Relaxed structures from a DFT study of Mg on Zr's site in HfZrO4 (P-1)

They can include metastable forms and reference structures, such as a clean host or a free molecule. Learned potentials proposed many of the starting structures, and made any amorphous part.

A periodic cell (Hf12MgO48Zr11, charge -2), relaxed in r2SCAN:
72
Lattice="-6.0065 5.1987 -5.2178 -6.0416 -5.2094 -5.2139 -3.3502 0.0228 10.493" pbc="T T T"
O -8.482 -0.9 -7.018
Mg -10.206 0.174 -6.766
Hf -7.368 -2.367 -6.312
Hf -7.407 2.785 -6.277
O -9.083 1.755 -5.991
O -10.94 -1.282 -5.276
O -6.26 -3.945 -5.109
O -6.257 1.269 -5.085
O -11.461 1.338 -5.005
O -8.105 -1.755 -4.389
O -8.091 3.47 -4.385
Hf -9.851 -2.789 -4.122
Hf -9.807 2.352 -4.148
Zr -12.027 -0.202 -3.693
Zr -6.91 -0.243 -3.675
O -8.633 0.864 -3.385
O -5.307 -1.363 -2.71
O -10.455 -1.349 -2.678
O -5.354 3.804 -2.729
O -5.883 -3.841 -2.511
O -5.823 1.339 -2.465
O -10.936 1.343 -2.432
O -12.776 -0.865 -1.752
O -7.622 -0.893 -1.76
O -2.504 -0.86 -1.792
O -7.639 4.336 -1.759
Zr -14.514 0.228 -1.472
Zr -9.344 0.226 -1.462
Zr -4.242 0.227 -1.499
Hf -6.423 -2.448 -1.072
Hf -6.422 2.861 -1.062
O -8.205 -3.45 -0.781
O -8.153 1.748 -0.766
O -3.049 1.748 -0.798
O -10.042 -1.269 -0.069
O -4.896 -1.263 -0.098
O -5.368 1.28 0.139
O -10.482 1.3 0.164
O -12.362 -1.744 0.848
O -7.233 -1.721 0.836
O -7.221 3.494 0.834
Hf -8.944 -2.799 1.122
Hf -8.921 2.402 1.127
Zr -6.027 -0.227 1.539
Zr -11.206 -0.206 1.611
Zr -0.858 -0.204 1.553
O -7.791 -4.321 1.825
O -12.873 0.902 1.796
O -7.749 0.895 1.832
O -2.643 0.876 1.801
O -4.455 -1.358 2.515
O -9.521 -1.346 2.541
O -9.565 3.869 2.524
O -4.944 1.379 2.749
O -10.094 -3.825 2.768
O -10.048 1.378 2.786
O -6.741 -0.855 3.472
Zr -3.351 0.241 3.712
Zr -8.484 0.236 3.754
Hf -5.577 -2.383 4.172
Hf -5.569 2.841 4.17
O -7.309 -3.437 4.437
O -7.288 1.756 4.453
O -4.01 -1.26 5.13
O -9.142 -1.255 5.168
O -9.12 3.938 5.154
O -4.482 1.294 5.364
O -6.328 -1.72 6.068
Hf -8.049 -2.839 6.388
Hf -8.055 2.415 6.368
Zr -5.14 -0.206 6.776
O -6.872 0.897 7.063

A periodic cell (Hf12MgO48Zr11), relaxed in r2SCAN:
72
Lattice="-6.0065 5.1987 -5.2178 -6.0416 -5.2094 -5.2139 -3.3502 0.0228 10.493" pbc="T T T"
O -8.528 -0.933 -7.045
O -9.155 1.711 -6.821
Mg -10.337 -0.013 -6.73
Hf -7.401 -2.389 -6.296
O -10.961 -1.324 -5.28
O -6.278 -3.942 -5.11
O -6.276 1.275 -5.113
O -11.298 1.32 -5.041
O -8.187 3.324 -4.561
O -8.118 -1.761 -4.386
Hf -9.861 -2.804 -4.118
Hf -4.785 -2.792 -4.076
Hf -9.916 2.425 -3.987
Zr -12.021 -0.221 -3.694
Zr -6.957 -0.216 -3.68
O -8.693 0.868 -3.445
O -10.47 -1.346 -2.677
O -5.335 -1.338 -2.686
O -5.37 3.83 -2.745
O -5.873 -3.878 -2.555
O -5.835 1.339 -2.48
O -10.959 1.352 -2.383
O -7.699 4.248 -1.861
O -12.814 -0.934 -1.816
O -7.647 -0.917 -1.781
O -2.476 -0.816 -1.798
Zr -14.488 0.238 -1.451
Zr -9.354 0.204 -1.457
Zr -4.242 0.23 -1.491
Hf -6.403 -2.451 -1.08
Hf -6.447 2.838 -1.076
O -8.156 1.712 -0.76
O -3.057 1.736 -0.775
O -8.131 -3.532 -0.745
O -10.032 -1.285 -0.057
O -4.865 -1.294 -0.081
O -5.382 1.261 0.135
O -10.472 1.277 0.212
O -7.215 -1.711 0.79
O -12.43 -1.592 0.82
O -7.264 3.558 0.774
Hf -8.906 -2.811 1.124
Hf -8.9 2.394 1.119
Zr -6.042 -0.22 1.54
Zr -0.926 -0.241 1.503
Zr -11.108 -0.254 1.648
O -2.666 0.836 1.791
O -7.698 -4.232 1.921
O -7.699 0.925 1.871
O -12.621 1.26 2.241
O -9.532 -1.332 2.535
O -9.563 3.867 2.527
O -4.479 -1.352 2.562
O -10.048 -3.818 2.781
O -9.971 1.363 2.783
O -4.933 1.368 2.776
O -6.798 -0.964 3.442
Zr -3.347 0.235 3.734
Zr -8.448 0.229 3.784
Hf -10.666 2.851 4.09
Hf -5.571 2.851 4.181
Hf -5.601 -2.395 4.263
O -7.251 1.719 4.51
O -7.202 -3.635 4.723
O -4.039 -1.269 5.148
O -9.158 3.937 5.136
O -9.144 -1.284 5.19
O -4.453 1.314 5.383
O -6.401 -1.633 6.068
Hf -8.061 2.419 6.37
Zr -5.154 -0.169 6.778
O -6.848 0.972 7.104

A periodic cell (Hf12MgO48Zr11, charge +2), relaxed in r2SCAN:
72
Lattice="-6.0065 5.1987 -5.2178 -6.0416 -5.2094 -5.2139 -3.3502 0.0228 10.493" pbc="T T T"
O -8.577 -0.866 -7.044
O -9.141 1.734 -6.909
Mg -10.417 -0.017 -6.677
Hf -7.413 -2.386 -6.316
O -10.977 -1.346 -5.267
O -6.313 -3.925 -5.13
O -11.256 1.299 -5.067
O -6.271 1.289 -5.108
O -8.185 3.34 -4.569
O -8.152 -1.728 -4.43
Hf -9.879 -2.804 -4.114
Hf -4.848 -2.777 -4.114
Hf -9.919 2.433 -3.981
Zr -12.017 -0.224 -3.689
Zr -6.959 -0.201 -3.68
O -8.679 0.888 -3.444
O -10.469 -1.35 -2.673
O -5.357 -1.345 -2.689
O -5.378 3.817 -2.728
O -5.83 -3.896 -2.567
O -5.831 1.324 -2.481
O -10.958 1.348 -2.39
O -7.713 4.231 -1.865
O -12.81 -0.938 -1.797
O -7.667 -0.947 -1.796
O -2.52 -0.911 -1.82
Zr -9.359 0.195 -1.462
Zr -4.271 0.205 -1.493
Zr -14.479 0.248 -1.449
Hf -6.403 -2.461 -1.078
Hf -6.452 2.821 -1.073
O -3.05 1.714 -0.805
O -8.115 -3.553 -0.736
O -8.152 1.691 -0.749
O -4.868 -1.306 -0.081
O -10.027 -1.285 -0.049
O -5.376 1.25 0.132
O -10.475 1.276 0.208
O -7.217 -1.707 0.792
O -7.275 3.562 0.778
O -12.417 -1.59 0.857
Hf -8.903 -2.815 1.123
Hf -8.894 2.398 1.123
Zr -6.035 -0.212 1.544
Zr -0.915 -0.237 1.514
Zr -11.064 -0.231 1.617
O -2.645 0.864 1.796
O -7.688 -4.226 1.927
O -7.693 0.927 1.884
O -12.551 1.407 2.197
O -9.558 -1.339 2.548
O -9.551 3.874 2.545
O -4.485 -1.349 2.57
O -10.063 -3.832 2.771
O -9.964 1.359 2.789
O -4.934 1.361 2.775
O -6.807 -0.978 3.464
Zr -3.352 0.228 3.737
Zr -8.437 0.234 3.792
Hf -10.584 2.851 4.12
Hf -5.558 2.836 4.183
Hf -5.591 -2.417 4.25
O -7.244 1.721 4.528
O -7.207 -3.63 4.727
O -9.165 -1.275 5.188
O -4.053 -1.277 5.164
O -9.135 3.951 5.154
O -4.446 1.312 5.379
O -6.424 -1.636 6.079
Hf -8.053 2.422 6.393
Zr -5.122 -0.162 6.781
O -6.835 0.951 7.104

A periodic cell (Hf12MgO48Zr11, charge -1, atomic moments summing to 0.8 μB), relaxed in r2SCAN:
72
Lattice="-6.0065 5.1987 -5.2178 -6.0416 -5.2094 -5.2139 -3.3502 0.0228 10.493" pbc="T T T"
O -8.501 -0.906 -7.015
Mg -10.22 0.143 -6.785
Hf -7.352 -2.374 -6.304
Hf -7.372 2.792 -6.279
O -9.07 1.72 -6.001
O -10.931 -1.275 -5.281
O -6.256 -3.939 -5.112
O -6.253 1.275 -5.086
O -11.454 1.355 -5
O -8.103 -1.744 -4.394
O -8.098 3.472 -4.398
Hf -9.852 -2.777 -4.122
Hf -9.821 2.365 -4.131
Zr -12.02 -0.194 -3.699
Zr -6.901 -0.236 -3.676
O -8.625 0.88 -3.396
O -5.303 -1.355 -2.705
O -10.451 -1.341 -2.677
O -5.345 3.816 -2.723
O -5.875 -3.841 -2.508
O -5.818 1.343 -2.466
O -10.926 1.347 -2.428
O -12.773 -0.87 -1.752
O -7.624 -0.895 -1.77
O -2.512 -0.881 -1.788
O -7.646 4.33 -1.772
Zr -14.505 0.227 -1.47
Zr -9.341 0.224 -1.459
Zr -4.248 0.228 -1.495
Hf -6.424 -2.446 -1.069
Hf -6.415 2.869 -1.059
O -8.197 -3.456 -0.778
O -8.144 1.743 -0.765
O -3.035 1.744 -0.803
O -10.04 -1.263 -0.062
O -4.888 -1.265 -0.097
O -5.361 1.286 0.136
O -10.474 1.304 0.17
O -7.236 -1.702 0.831
O -7.221 3.508 0.83
O -12.363 -1.721 0.862
Hf -8.935 -2.794 1.123
Hf -8.912 2.41 1.127
Zr -6.025 -0.217 1.538
Zr -11.182 -0.194 1.605
Zr -0.853 -0.197 1.553
O -7.776 -4.305 1.838
O -12.86 0.912 1.821
O -7.739 0.908 1.844
O -2.634 0.887 1.797
O -4.453 -1.351 2.515
O -9.527 -1.34 2.548
O -9.563 3.873 2.532
O -10.09 -3.828 2.774
O -10.044 1.375 2.791
O -4.938 1.382 2.752
O -6.741 -0.863 3.473
Zr -3.349 0.242 3.717
Zr -8.472 0.238 3.762
Hf -5.568 -2.381 4.179
Hf -5.56 2.841 4.173
O -7.293 -3.448 4.458
O -7.276 1.755 4.468
O -4.008 -1.256 5.135
O -9.134 -1.254 5.174
O -9.116 3.941 5.16
O -4.475 1.301 5.369
O -6.33 -1.711 6.079
Hf -8.051 -2.829 6.393
Hf -8.052 2.421 6.376
Zr -5.131 -0.197 6.774
O -6.859 0.907 7.074

A periodic cell (Hf12MgO48Zr11, charge +1, atomic moments summing to 0.9 μB), relaxed in r2SCAN:
72
Lattice="-6.0065 5.1987 -5.2178 -6.0416 -5.2094 -5.2139 -3.3502 0.0228 10.493" pbc="T T T"
O -8.557 -0.855 -7.041
O -9.151 1.744 -6.903
Mg -10.404 -0.023 -6.692
Hf -7.428 -2.377 -6.314
O -10.974 -1.344 -5.271
O -6.312 -3.931 -5.13
O -11.256 1.302 -5.065
O -6.272 1.284 -5.107
O -8.179 3.328 -4.567
O -8.135 -1.75 -4.413
Hf -9.868 -2.808 -4.116
Hf -4.85 -2.772 -4.116
Hf -9.911 2.433 -3.981
Zr -12.017 -0.226 -3.689
Zr -6.969 -0.211 -3.678
O -8.688 0.878 -3.443
O -10.467 -1.351 -2.676
O -5.351 -1.344 -2.689
O -5.374 3.82 -2.733
O -5.837 -3.892 -2.567
O -5.833 1.329 -2.478
O -10.958 1.351 -2.386
O -7.706 4.239 -1.863
O -12.804 -0.929 -1.802
O -7.656 -0.931 -1.788
O -2.503 -0.891 -1.813
Zr -14.478 0.249 -1.454
Zr -9.353 0.197 -1.461
Zr -4.263 0.214 -1.492
Hf -6.408 -2.453 -1.077
Hf -6.456 2.826 -1.073
O -8.16 1.702 -0.751
O -3.064 1.728 -0.805
O -8.119 -3.547 -0.739
O -10.024 -1.287 -0.054
O -4.865 -1.305 -0.082
O -5.38 1.249 0.136
O -10.477 1.274 0.214
O -7.211 -1.716 0.793
O -7.269 3.559 0.779
O -12.411 -1.598 0.853
Hf -8.901 -2.818 1.121
Hf -8.891 2.396 1.121
Zr -6.042 -0.22 1.543
Zr -0.927 -0.243 1.512
Zr -11.069 -0.249 1.623
O -2.659 0.845 1.793
O -7.69 -4.228 1.928
O -7.701 0.918 1.878
O -12.564 1.384 2.21
O -9.55 -1.34 2.544
O -9.549 3.875 2.54
O -4.482 -1.35 2.569
O -10.062 -3.827 2.772
O -9.966 1.366 2.791
O -4.936 1.365 2.777
O -6.8 -0.97 3.463
Zr -3.349 0.231 3.734
Zr -8.435 0.235 3.789
Hf -10.586 2.861 4.123
Hf -5.565 2.844 4.182
Hf -5.597 -2.41 4.254
O -7.252 1.729 4.519
O -7.209 -3.632 4.732
O -9.163 -1.274 5.184
O -4.052 -1.277 5.161
O -9.133 3.951 5.152
O -4.447 1.309 5.38
O -6.421 -1.645 6.078
Hf -8.046 2.417 6.39
Zr -5.137 -0.168 6.781
O -6.844 0.944 7.102

A periodic cell (Hf24MgO96Zr23, charge -2), relaxed in r2SCAN:
144
Lattice="4.2063 -10.4216 -5.2528 -4.2767 -10.3946 5.2606 -6.9153 -0.0147 -10.4522" pbc="T T T"
Zr -3.554 -10.64 -14.137
O -2.547 -9.068 -12.997
O -4.296 -6.119 -12.26
O -4.339 -11.304 -12.246
Mg -0.86 -10.259 -12.041
Hf -3.093 -7.674 -11.559
Hf -3.115 -12.777 -11.546
O -4.865 -13.884 -11.259
O -4.87 -8.68 -11.265
O -6.741 -16.899 -10.556
O -6.727 -11.7 -10.559
O -1.595 -11.71 -10.551
O -6.707 -6.499 -10.56
O -6.676 -1.293 -10.566
O -2.125 -9.088 -10.281
O -3.923 -12.144 -9.65
O -3.906 -6.947 -9.652
O -3.923 -17.366 -9.645
Hf -5.616 -13.233 -9.366
Hf -0.48 -8.08 -9.429
Hf -5.601 -8.037 -9.361
Hf -5.638 -18.481 -9.322
Hf -5.6 -2.827 -9.346
Zr -2.687 -10.63 -8.972
Zr -7.848 -15.858 -8.906
Zr -2.729 -15.854 -8.94
Zr -7.844 -10.642 -8.917
Zr -2.694 -5.456 -8.95
Zr -7.82 -5.439 -8.913
O -4.458 -14.744 -8.653
O -4.455 -9.553 -8.653
O 0.702 -9.559 -8.66
O -4.423 -4.344 -8.654
O -1.115 -11.773 -7.951
O -1.112 -6.582 -7.973
O -6.258 -1.411 -7.956
O -6.254 -16.977 -7.938
O -6.264 -11.777 -7.944
O -6.245 -6.583 -7.944
O -6.765 -14.265 -7.706
O -1.636 -14.258 -7.73
O -6.757 -9.068 -7.704
O -1.601 -9.079 -7.709
O -6.731 -3.88 -7.699
O -3.443 -16.479 -7.011
O -8.568 -11.289 -6.998
O -3.43 -11.292 -7.02
O 1.709 -11.301 -7.034
O -8.546 -6.089 -6.998
O -3.415 -6.098 -7.022
Zr -5.182 -15.398 -6.73
Zr -5.161 -10.198 -6.729
Zr -0.023 -10.198 -6.748
Zr -5.143 -4.988 -6.733
Hf -2.349 -18.047 -6.298
Hf -7.397 -12.802 -6.287
Hf -2.265 -12.798 -6.316
Hf -7.381 -7.608 -6.284
Hf -2.239 -7.606 -6.323
O -4.022 -19.073 -6.007
O -9.118 -13.881 -6.011
O -3.984 -13.873 -6.024
O -9.11 -8.662 -6.021
O -3.957 -8.681 -6.024
O 1.171 -8.678 -6.041
O -3.946 -3.482 -6.023
O -5.844 -16.885 -5.324
O -0.714 -16.905 -5.342
O -5.833 -11.694 -5.323
O -0.689 -11.697 -5.339
O -5.804 -6.49 -5.329
O -0.675 -6.5 -5.349
O -6.307 -14.337 -5.093
O -1.169 -14.341 -5.113
O -6.281 -9.129 -5.094
O -1.148 -9.139 -5.105
O -1.124 -3.95 -5.11
O -6.273 -3.938 -5.093
O -3.033 -17.355 -4.397
O -8.153 -12.17 -4.401
O -3.01 -12.153 -4.412
O 2.126 -12.157 -4.428
O -2.996 -6.953 -4.416
O 2.137 -6.955 -4.433
O -2.967 -1.762 -4.405
Hf -4.742 -13.22 -4.123
Hf 0.412 -13.228 -4.145
Hf -4.725 -8.028 -4.123
Hf 0.422 -8.032 -4.14
Hf -4.718 -2.789 -4.144
Zr -1.836 -15.846 -3.707
Zr -1.817 -10.639 -3.701
Zr -1.812 -5.429 -3.706
Zr -7.007 -10.631 -3.639
O -3.564 -14.735 -3.418
O 1.568 -14.748 -3.436
O -8.676 -9.531 -3.445
O -3.538 -9.532 -3.418
O 1.575 -9.549 -3.438
O -3.54 -4.333 -3.422
O -0.25 -16.974 -2.724
O -5.32 -11.768 -2.711
O -0.237 -11.773 -2.727
O -5.354 -6.557 -2.721
O -0.222 -6.569 -2.731
O -0.758 -19.461 -2.494
O -5.874 -14.255 -2.475
O -0.733 -14.26 -2.489
O -0.727 -9.055 -2.489
O -5.842 -9.048 -2.473
O -0.698 -3.856 -2.488
O -2.555 -16.485 -1.778
O -7.632 -11.302 -1.775
O -2.534 -11.281 -1.777
O -2.528 -6.082 -1.782
Zr -4.297 -15.395 -1.503
Zr 0.856 -15.384 -1.504
Zr -4.28 -10.188 -1.503
Zr 0.865 -10.187 -1.518
Zr -4.268 -4.987 -1.506
Zr 0.899 -4.998 -1.519
Hf -1.382 -17.998 -1.071
Hf -6.52 -12.767 -1.074
Hf -1.372 -12.802 -1.076
Hf -1.357 -7.593 -1.076
Hf -1.334 -2.39 -1.068
O -3.093 -13.873 -0.79
O -3.075 -8.669 -0.79
O -3.056 -3.469 -0.791
O -4.927 -11.688 -0.085
O -0.3 -19.539 0.113
O -0.281 -14.33 0.129
O -5.395 -9.133 0.145
O -0.272 -9.128 0.126
O -0.244 -3.927 0.128
O -2.125 -12.151 0.827
O -2.108 -6.943 0.825
Hf -3.848 -13.229 1.115
Hf -3.835 -8.01 1.104
Zr -6.065 -10.632 1.55
O -2.671 -14.738 1.818
O -2.665 -9.531 1.81
O -4.475 -11.76 2.529
Zr -3.382 -10.171 3.741

A periodic cell (Hf24MgO96Zr23), relaxed in r2SCAN:
144
Lattice="4.2063 -10.4216 -5.2528 -4.2767 -10.3946 5.2606 -6.9153 -0.0147 -10.4522" pbc="T T T"
Zr -3.591 -10.644 -14.161
O -2.5 -9.072 -13.041
O -4.346 -11.318 -12.269
O -4.303 -6.131 -12.262
Mg -0.991 -10.436 -11.992
Hf -3.153 -12.804 -11.555
Hf -3.079 -7.672 -11.57
O -4.873 -13.923 -11.252
O -4.821 -8.711 -11.25
O -6.735 -16.927 -10.553
O -6.729 -11.705 -10.564
O -1.626 -11.746 -10.552
O -6.698 -6.5 -10.559
O -6.696 -1.289 -10.574
O -1.964 -9.107 -10.329
O -3.978 -17.29 -9.68
O -3.946 -12.137 -9.665
O -3.875 -6.957 -9.658
Hf -5.635 -13.233 -9.368
Hf -5.59 -8.034 -9.357
Hf -5.614 -2.814 -9.353
Hf -5.703 -18.399 -9.322
Hf -0.582 -7.997 -9.282
Zr -2.748 -15.831 -8.956
Zr -2.697 -10.648 -8.976
Zr -7.879 -15.837 -8.905
Zr -7.846 -10.642 -8.922
Zr -7.822 -5.456 -8.919
Zr -2.726 -5.422 -8.949
O 0.648 -9.546 -8.747
O -4.462 -14.72 -8.641
O -4.429 -9.537 -8.648
O -4.418 -4.304 -8.643
O -1.125 -11.763 -7.964
O -6.255 -1.389 -7.96
O -6.273 -16.944 -7.93
O -6.27 -11.764 -7.943
O -6.242 -6.576 -7.944
O -1.14 -6.569 -7.943
O -6.774 -14.251 -7.707
O -1.629 -14.253 -7.741
O -6.744 -9.07 -7.692
O -1.626 -9.057 -7.696
O -6.742 -3.881 -7.706
O -8.605 -11.335 -7.05
O 1.69 -11.291 -7.06
O -3.422 -16.448 -7.028
O -3.431 -11.302 -7.035
O -8.601 -6.188 -7.037
O -3.43 -6.093 -7.026
O -4.079 -19.122 -6.831
Zr -0.036 -10.208 -6.762
Zr -5.181 -15.385 -6.732
Zr -5.158 -10.204 -6.734
Zr -5.161 -4.996 -6.729
Hf -2.243 -18 -6.423
Hf -7.409 -12.785 -6.293
Hf -2.264 -12.803 -6.324
Hf -7.384 -7.625 -6.255
Hf -2.263 -7.593 -6.288
O 1.16 -8.689 -6.06
O -9.1 -13.889 -5.975
O -3.987 -13.872 -6.027
O -3.961 -8.688 -6.018
O -3.952 -3.498 -6.012
O -9.001 -8.855 -5.774
O -0.736 -16.911 -5.369
O -0.69 -11.702 -5.354
O -5.821 -16.897 -5.317
O -5.827 -11.712 -5.316
O -5.825 -6.513 -5.328
O -0.677 -6.487 -5.346
O -1.178 -14.361 -5.119
O -6.317 -14.332 -5.091
O -6.271 -9.152 -5.068
O -1.147 -9.14 -5.108
O -6.282 -3.946 -5.104
O -1.125 -3.937 -5.105
O -3.114 -17.481 -4.571
O 2.116 -6.929 -4.469
O -3.003 -12.169 -4.415
O 2.105 -12.153 -4.446
O -8.215 -12.028 -4.427
O -2.998 -6.944 -4.414
O -2.985 -1.752 -4.419
Hf -4.724 -13.239 -4.138
Hf 0.4 -13.246 -4.145
Hf -4.7 -8.048 -4.131
Hf 0.411 -8.028 -4.146
Hf -4.722 -2.802 -4.145
Zr -1.877 -15.889 -3.75
Zr -1.8 -10.648 -3.709
Zr -1.8 -5.42 -3.7
Zr -6.904 -10.679 -3.616
O -3.589 -14.792 -3.454
O 1.577 -14.742 -3.423
O -3.507 -9.541 -3.423
O 1.582 -9.527 -3.436
O -3.533 -4.329 -3.419
O -8.399 -9.152 -3.007
O -0.281 -16.981 -2.749
O -5.332 -11.765 -2.726
O -0.226 -11.792 -2.73
O -5.356 -6.568 -2.727
O -0.216 -6.566 -2.728
O -0.762 -19.47 -2.506
O -5.863 -14.253 -2.47
O -0.762 -14.296 -2.51
O -5.762 -9.063 -2.485
O -0.719 -9.061 -2.488
O -0.7 -3.851 -2.486
O -2.607 -16.547 -1.857
O -7.668 -11.336 -1.809
O -2.527 -11.307 -1.798
O -2.535 -6.093 -1.794
Zr -4.295 -15.379 -1.489
Zr 0.842 -15.402 -1.528
Zr -4.235 -10.2 -1.493
Zr 0.869 -10.185 -1.516
Zr -4.25 -4.966 -1.515
Zr 0.897 -4.987 -1.509
Hf -1.408 -18.013 -1.089
Hf -6.537 -12.784 -1.059
Hf -1.364 -12.813 -1.088
Hf -1.348 -7.588 -1.08
Hf -1.345 -2.381 -1.081
O -3.084 -13.893 -0.793
O -3.054 -8.695 -0.768
O -3.059 -3.467 -0.792
O -4.941 -11.683 -0.094
O -0.307 -19.523 0.1
O -0.291 -14.342 0.117
O -5.415 -9.12 0.115
O -0.249 -9.121 0.128
O -0.246 -3.923 0.126
O -2.147 -12.118 0.794
O -2.131 -6.917 0.789
Hf -3.853 -13.209 1.114
Hf -3.833 -8.016 1.101
Zr -6.084 -10.615 1.531
O -2.669 -14.711 1.836
O -2.623 -9.457 1.881
O -4.488 -11.748 2.518
Zr -3.385 -10.181 3.745

A periodic cell (Hf12MgO48Zr11), relaxed in r2SCAN:
72
Lattice="-6.0065 5.1987 -5.2178 -6.0416 -5.2094 -5.2139 -3.3502 0.0228 10.493" pbc="T T T"
O -8.45 -0.878 -6.998
Mg -10.269 -0.127 -6.967
Hf -7.345 -2.37 -6.307
O -10.127 1.476 -5.791
O -10.963 -1.268 -5.304
O -6.24 -3.938 -5.128
O -6.272 1.302 -5.107
O -11.404 1.425 -4.985
O -8.099 3.386 -4.536
O -8.094 -1.759 -4.389
Hf -9.831 -2.793 -4.139
Hf -9.787 2.468 -3.958
Zr -12.022 -0.296 -3.665
Zr -6.915 -0.227 -3.695
O -8.621 0.91 -3.4
O -5.377 3.776 -2.767
O -10.438 -1.351 -2.686
O -5.303 -1.364 -2.703
O -5.973 -3.858 -2.548
O -5.794 1.308 -2.467
O -10.915 1.369 -2.408
O -2.506 -0.985 -1.817
O -12.764 -0.901 -1.783
O -7.629 -0.884 -1.795
O -7.676 4.278 -1.827
Zr -9.352 0.221 -1.456
Zr -4.217 0.212 -1.481
Zr -14.446 0.297 -1.486
Hf -6.425 -2.375 -1.129
Hf -6.432 2.831 -1.078
O -8.159 -3.46 -0.787
O -8.154 1.729 -0.763
O -3.019 1.727 -0.807
O -10.033 -1.27 -0.071
O -4.879 -1.236 -0.059
O -5.363 1.301 0.131
O -10.478 1.294 0.183
O -7.213 -1.691 0.788
O -7.231 3.497 0.812
O -12.367 -1.716 0.86
Hf -8.906 -2.78 1.107
Hf -8.918 2.391 1.111
Zr -6.034 -0.192 1.534
Zr -0.885 -0.177 1.537
Zr -11.187 -0.198 1.612
O -7.676 -4.26 1.83
O -2.669 0.837 1.771
O -7.751 0.907 1.844
O -12.852 0.941 1.914
O -9.516 -1.328 2.528
O -9.499 3.898 2.537
O -4.453 -1.309 2.566
O -10.038 -3.824 2.76
O -10.054 1.415 2.802
O -4.931 1.385 2.76
O -6.755 -0.878 3.451
Zr -3.333 0.26 3.732
Zr -8.471 0.213 3.756
Hf -5.574 -2.359 4.213
Hf -5.55 2.82 4.19
Hf -10.491 2.932 4.161
O -7.26 -3.457 4.499
O -7.276 1.737 4.476
O -9.067 3.976 5.129
O -9.131 -1.247 5.175
O -3.997 -1.25 5.154
O -4.455 1.304 5.373
O -6.331 -1.695 6.071
Hf -8.043 -2.844 6.415
Hf -8.011 2.372 6.377
Zr -5.121 -0.205 6.774
O -6.827 0.898 7.092

A periodic cell (Hf12MgO48Zr11), relaxed in HSE06:
72
Lattice="-6.0065 5.1987 -5.2178 -6.0416 -5.2094 -5.2139 -3.3502 0.0228 10.493" pbc="T T T"
O -8.538 -0.945 -7.074
O -9.157 1.687 -6.836
Mg -10.342 -0.02 -6.728
Hf -7.401 -2.388 -6.303
O -10.971 -1.321 -5.273
O -6.276 -3.949 -5.109
O -6.273 1.263 -5.107
O -11.299 1.319 -5.023
O -8.178 3.341 -4.555
O -8.116 -1.744 -4.399
Hf -9.858 -2.807 -4.112
Hf -4.782 -2.791 -4.08
Hf -9.908 2.431 -3.982
Zr -12.025 -0.22 -3.685
Zr -6.957 -0.217 -3.675
O -8.674 0.875 -3.432
O -10.482 -1.335 -2.676
O -5.347 -1.329 -2.688
O -5.387 3.829 -2.748
O -5.868 -3.884 -2.561
O -5.823 1.329 -2.478
O -10.942 1.345 -2.38
O -7.715 4.241 -1.875
O -12.829 -0.938 -1.827
O -7.664 -0.92 -1.798
O -2.497 -0.827 -1.816
Zr -14.484 0.238 -1.453
Zr -9.351 0.203 -1.462
Zr -4.239 0.23 -1.495
Hf -6.404 -2.45 -1.08
Hf -6.452 2.836 -1.075
O -8.161 1.696 -0.752
O -3.058 1.721 -0.768
O -8.134 -3.547 -0.738
O -10.031 -1.277 -0.062
O -4.868 -1.286 -0.086
O -5.377 1.252 0.141
O -10.472 1.271 0.213
O -7.215 -1.697 0.784
O -12.425 -1.581 0.814
O -7.263 3.572 0.77
Hf -8.904 -2.815 1.124
Hf -8.9 2.392 1.122
Zr -6.047 -0.219 1.543
Zr -0.922 -0.236 1.511
Zr -11.11 -0.251 1.646
O -2.645 0.844 1.81
O -7.684 -4.228 1.938
O -7.685 0.929 1.885
O -12.605 1.273 2.256
O -9.548 -1.322 2.529
O -9.575 3.876 2.526
O -4.491 -1.34 2.558
O -10.036 -3.832 2.78
O -9.962 1.352 2.787
O -4.92 1.359 2.778
O -6.812 -0.96 3.43
Zr -3.345 0.234 3.73
Zr -8.447 0.231 3.78
Hf -10.667 2.853 4.094
Hf -5.572 2.852 4.181
Hf -5.605 -2.391 4.258
O -7.253 1.706 4.517
O -7.207 -3.641 4.716
O -4.04 -1.259 5.144
O -9.16 3.947 5.135
O -9.146 -1.274 5.184
O -4.451 1.303 5.386
O -6.397 -1.621 6.059
Hf -8.058 2.415 6.373
Zr -5.155 -0.171 6.782
O -6.831 0.973 7.119
